Relaxed crystal structures

VN (P-62m), relaxed in r2SCAN:
{"group": "P-62m", "cell": {"a": 4.884, "c": 2.669}, "sites": [["V", "1a", 0, 0, 0], ["V", "2d", "1/3", "2/3", 0.5], ["N", "3f", 0.3826, 0, 0]]}

VN (P42/mcm), no spin, relaxed in r2SCAN:
{"group": "P4_2/mcm", "cell": {"a": 4.146, "c": 4.018}, "sites": [["V", "4i", 0.2248, 0.2248, 0], ["N", "4j", 0.2614, 0.2614, 0.5]]}
